Relaxed structures from a DFT study of CO adsorbed on Si-terminated Mo3Si(110)

They can include metastable forms and reference structures, such as a clean host or a free molecule. Learned potentials proposed many of the starting structures, and made any amorphous part.

A slab (CMo48OSi24), relaxed in rev-vdW-DF2 with the first 32 atoms held:
74
Lattice="11.9807 0 0 -3.9936 11.2955 0 0 0 22.5" pbc="T T F"
Si 5.99 0 6
Si 9.984 1.412 6
Si 1.997 2.824 6
Si 5.99 4.236 6
Si -1.997 5.648 6
Si 1.997 7.06 6
Si 5.99 8.472 6
Si -1.997 9.884 6
Mo 0.499 0.706 6.865
Mo 3.494 0.706 6.865
Mo -0.499 3.53 6.865
Mo 8.486 3.53 6.865
Mo 4.493 6.354 6.865
Mo 7.488 6.354 6.865
Mo 0.499 9.178 6.865
Mo 3.494 9.178 6.865
Mo 7.987 0.706 7.729
Mo 5.99 2.118 7.729
Mo 3.994 3.53 7.729
Mo 1.997 4.942 7.729
Mo 0 6.354 7.729
Mo -1.997 7.766 7.729
Mo 7.987 9.178 7.729
Mo 5.99 10.589 7.729
Mo 1.498 2.118 8.594
Mo 10.483 2.118 8.594
Mo 6.489 4.942 8.594
Mo 9.485 4.942 8.594
Mo 2.496 7.766 8.594
Mo 5.491 7.766 8.594
Mo -1.498 10.589 8.594
Mo 1.498 10.589 8.594
Si 0.01 0.012 9.435
Si 3.985 1.4 9.431
Si 7.996 2.836 9.433
Si -0.014 4.229 9.442
Si 4.002 5.66 9.433
Si 7.984 7.055 9.441
Si 0.007 8.485 9.435
Si 3.992 9.868 9.442
Mo 9.425 0.618 10.316
Mo 6.553 0.79 10.316
Mo 5.428 3.441 10.318
Mo 2.554 3.617 10.316
Mo 1.435 6.269 10.316
Mo -1.467 6.449 10.321
Mo -2.555 9.095 10.307
Mo 6.569 9.238 10.321
Mo 2.003 0.715 11.157
Mo 0.001 2.127 11.159
Mo 9.979 3.528 11.163
Mo 7.977 4.933 11.161
Mo 5.986 6.341 11.161
Mo 3.994 7.761 11.163
Mo 2.005 9.181 11.159
Mo 0.007 10.598 11.157
Mo 4.443 2.048 12.098
Mo 7.531 2.177 12.108
Mo 0.452 4.887 12.114
Mo 3.536 5.002 12.108
Mo -0.435 7.854 12.067
Mo 4.457 10.527 12.114
Mo 7.55 10.68 12.067
Mo 8.399 7.641 12.273
Si 6.043 0.063 12.687
Si 9.94 1.35 12.685
Si 2.039 2.894 12.687
Si 5.943 4.169 12.69
Si -1.945 5.702 12.689
Si 1.953 6.998 12.685
Si 6.025 8.538 12.689
Si -2.052 9.806 12.663
C 8.45 7.706 14.295
O 8.466 7.725 15.451

A slab (CMo48OSi24), relaxed in rev-vdW-DF2 with the first 32 atoms held:
74
Lattice="11.9807 0 0 -3.9936 11.2955 0 0 0 22.5" pbc="T T F"
Si 5.99 0 6
Si 9.984 1.412 6
Si 1.997 2.824 6
Si 5.99 4.236 6
Si -1.997 5.648 6
Si 1.997 7.06 6
Si 5.99 8.472 6
Si -1.997 9.884 6
Mo 0.499 0.706 6.865
Mo 3.494 0.706 6.865
Mo -0.499 3.53 6.865
Mo 8.486 3.53 6.865
Mo 4.493 6.354 6.865
Mo 7.488 6.354 6.865
Mo 0.499 9.178 6.865
Mo 3.494 9.178 6.865
Mo 7.987 0.706 7.729
Mo 5.99 2.118 7.729
Mo 3.994 3.53 7.729
Mo 1.997 4.942 7.729
Mo 0 6.354 7.729
Mo -1.997 7.766 7.729
Mo 7.987 9.178 7.729
Mo 5.99 10.589 7.729
Mo 1.498 2.118 8.594
Mo 10.483 2.118 8.594
Mo 6.489 4.942 8.594
Mo 9.485 4.942 8.594
Mo 2.496 7.766 8.594
Mo 5.491 7.766 8.594
Mo -1.498 10.589 8.594
Mo 1.498 10.589 8.594
Si 0.009 0.013 9.438
Si 3.984 1.398 9.438
Si 7.997 2.837 9.437
Si -0.01 4.222 9.438
Si 4.003 5.661 9.437
Si 7.978 7.046 9.438
Si 0.01 8.485 9.438
Si 3.984 9.87 9.438
Mo 9.425 0.621 10.318
Mo 6.55 0.79 10.317
Mo 5.431 3.445 10.316
Mo 2.556 3.615 10.317
Mo 1.437 6.269 10.317
Mo -1.438 6.438 10.317
Mo -2.556 9.093 10.317
Mo 6.549 9.261 10.319
Mo 1.997 0.706 11.163
Mo 0 2.118 11.163
Mo 9.983 3.53 11.164
Mo 7.986 4.941 11.16
Mo 5.99 6.351 11.161
Mo 3.994 7.765 11.163
Mo 1.997 9.178 11.163
Mo 0 10.589 11.163
Mo 4.449 2.056 12.104
Mo 7.532 2.183 12.105
Mo 0.453 4.877 12.104
Mo 3.541 5.005 12.104
Mo 8.442 7.702 12.104
Mo -0.454 7.831 12.104
Mo 4.447 10.524 12.104
Mo 7.534 10.655 12.105
Si 6.035 0.064 12.688
Si 9.938 1.348 12.688
Si 2.042 2.888 12.688
Si 5.947 4.174 12.691
Si -1.953 5.711 12.687
Si 1.952 6.995 12.687
Si 6.035 8.533 12.689
Si -2.042 9.82 12.688
C 6.796 5.355 15.465
O 7.812 5.794 15.718
